Relaxed structures: Y2Ni3B6

Films of Y2Ni3B6 with (010) faces were cut to different thicknesses. Each has the bulk's composition, and bare surfaces. Indices refer to the conventional cell of the ordered crystal (Cmmm). The in-plane lattice was held at the bulk's, and all atoms relaxed.

Y2Ni3B6 (Cmmm), relaxed in PBEsol (GPAW):
{"group": "Cmmm", "cell": {"a": 7.655, "b": 8.603, "c": 3.431}, "sites": [["B", "4h", 0.1131, 0, 0.5], ["B", "8q", 0.2335, 0.3504, 0.5], ["Ni", "2c", 0, 0.5, 0.5], ["Ni", "4g", 0.2266, 0.5, 0], ["Y", "4i", 0, 0.2238, 0]]}

The (010) surface of Y2Ni3B6 (Cmmm), 4.3 Å film, relaxed in r2SCAN (VASP):
11
Lattice="3.462 0 0 0 7.7034 0 0 0 16.853" pbc="T T F"
Y 0 3.852 6.626
B 1.731 1.735 7.359
B 1.731 5.969 7.359
Ni 1.731 0 8.426
Ni 0 1.713 8.426
B 1.731 3.043 8.426
B 1.731 4.661 8.426
Ni 0 5.991 8.426
B 1.731 1.735 9.494
B 1.731 5.969 9.494
Y 0 3.852 10.227

The (010) surface of Y2Ni3B6 (Cmmm), 4.3 Å film, relaxed in PBEsol (GPAW):
11
Lattice="3.4305 0 0 0 7.6552 0 0 0 16.853" pbc="T T F"
Y 0 3.828 6.644
B 1.715 1.721 7.339
B 1.715 5.934 7.339
Ni 1.715 0 8.426
Ni 0 1.7 8.426
B 1.715 3.017 8.426
B 1.715 4.638 8.426
Ni 0 5.955 8.426
B 1.715 1.721 9.514
B 1.715 5.934 9.514
Y 0 3.828 10.209

The (010) surface of Y2Ni3B6 (Cmmm), 8.6 Å film, relaxed in r2SCAN (VASP):
22
Lattice="3.462 0 0 0 7.7034 0 0 0 21.1549" pbc="T T F"
Y 0 3.852 6.63
B 1.731 1.715 7.393
B 1.731 5.988 7.393
Ni 1.731 0 8.354
Ni 0 1.737 8.392
Ni 0 5.967 8.392
B 1.731 3.028 8.497
B 1.731 4.676 8.497
B 1.731 1.824 9.716
B 1.731 5.879 9.716
Y 0 3.852 10.382
Y 0 0 10.773
B 1.731 2.027 11.439
B 1.731 5.676 11.439
B 1.731 0.824 12.658
B 1.731 6.879 12.658
Ni 0 2.115 12.763
Ni 1.731 3.852 12.801
Ni 0 5.588 12.763
B 1.731 2.137 13.762
B 1.731 5.567 13.762
Y 0 0 14.525

The (010) surface of Y2Ni3B6 (Cmmm), 8.6 Å film, relaxed in PBEsol (GPAW):
22
Lattice="3.4305 0 0 0 7.6552 0 0 0 21.1549" pbc="T T F"
Y 0 3.828 6.656
B 1.715 1.707 7.37
B 1.715 5.949 7.37
Ni 1.715 0 8.36
Ni 0 1.723 8.396
Ni 0 5.932 8.396
B 1.715 3.003 8.496
B 1.715 4.652 8.496
B 1.715 1.803 9.723
B 1.715 5.852 9.723
Y 0 3.828 10.366
Y 0 0 10.788
B 1.715 2.025 11.432
B 1.715 5.63 11.432
B 1.715 0.825 12.658
B 1.715 6.831 12.658
Ni 0 2.105 12.759
Ni 1.715 3.828 12.795
Ni 0 5.551 12.759
B 1.715 2.121 13.785
B 1.715 5.534 13.785
Y 0 0 14.499

The (010) surface of Y2Ni3B6 (Cmmm), 12.9 Å film, relaxed in r2SCAN (VASP):
33
Lattice="3.462 0 0 0 7.7034 0 0 0 25.4568" pbc="T T F"
Y 0 3.852 6.634
B 1.731 1.719 7.394
B 1.731 5.984 7.394
Ni 1.731 0 8.33
Ni 0 1.737 8.386
Ni 0 5.967 8.386
B 1.731 3.028 8.494
B 1.731 4.675 8.494
B 1.731 1.81 9.697
B 1.731 5.893 9.697
Y 0 3.852 10.368
Y 0 0 10.781
B 1.731 2.026 11.426
B 1.731 5.677 11.426
B 1.731 0.874 12.728
Ni 0 2.107 12.728
Ni 1.731 3.852 12.728
Ni 0 5.596 12.728
B 1.731 6.83 12.728
B 1.731 2.026 14.03
B 1.731 5.677 14.03
Y 0 0 14.676
Y 0 3.852 15.088
B 1.731 1.81 15.76
B 1.731 5.893 15.76
B 1.731 3.028 16.962
B 1.731 4.675 16.962
Ni 1.731 0 17.127
Ni 0 1.737 17.071
Ni 0 5.967 17.071
B 1.731 1.719 18.062
B 1.731 5.984 18.062
Y 0 3.852 18.823

The (010) surface of Y2Ni3B6 (Cmmm), 12.9 Å film, relaxed in PBEsol (GPAW):
33
Lattice="3.4305 0 0 0 7.6552 0 0 0 25.4568" pbc="T T F"
Y 0 3.828 6.667
B 1.715 1.715 7.372
B 1.715 5.941 7.372
Ni 1.715 0 8.335
Ni 0 1.721 8.398
Ni 0 5.934 8.398
B 1.715 3.003 8.501
B 1.715 4.652 8.501
B 1.715 1.79 9.713
B 1.715 5.865 9.713
Y 0 3.828 10.362
Y 0 0 10.796
B 1.715 2.024 11.432
B 1.715 5.631 11.432
B 1.715 0.865 12.728
Ni 0 2.091 12.728
Ni 1.715 3.828 12.728
Ni 0 5.564 12.728
B 1.715 6.79 12.728
B 1.715 2.024 14.025
B 1.715 5.631 14.025
Y 0 0 14.661
Y 0 3.828 15.095
B 1.715 1.79 15.744
B 1.715 5.865 15.744
B 1.715 3.003 16.956
B 1.715 4.652 16.956
Ni 1.715 0 17.122
Ni 0 1.721 17.059
Ni 0 5.934 17.059
B 1.715 1.715 18.085
B 1.715 5.941 18.085
Y 0 3.828 18.79
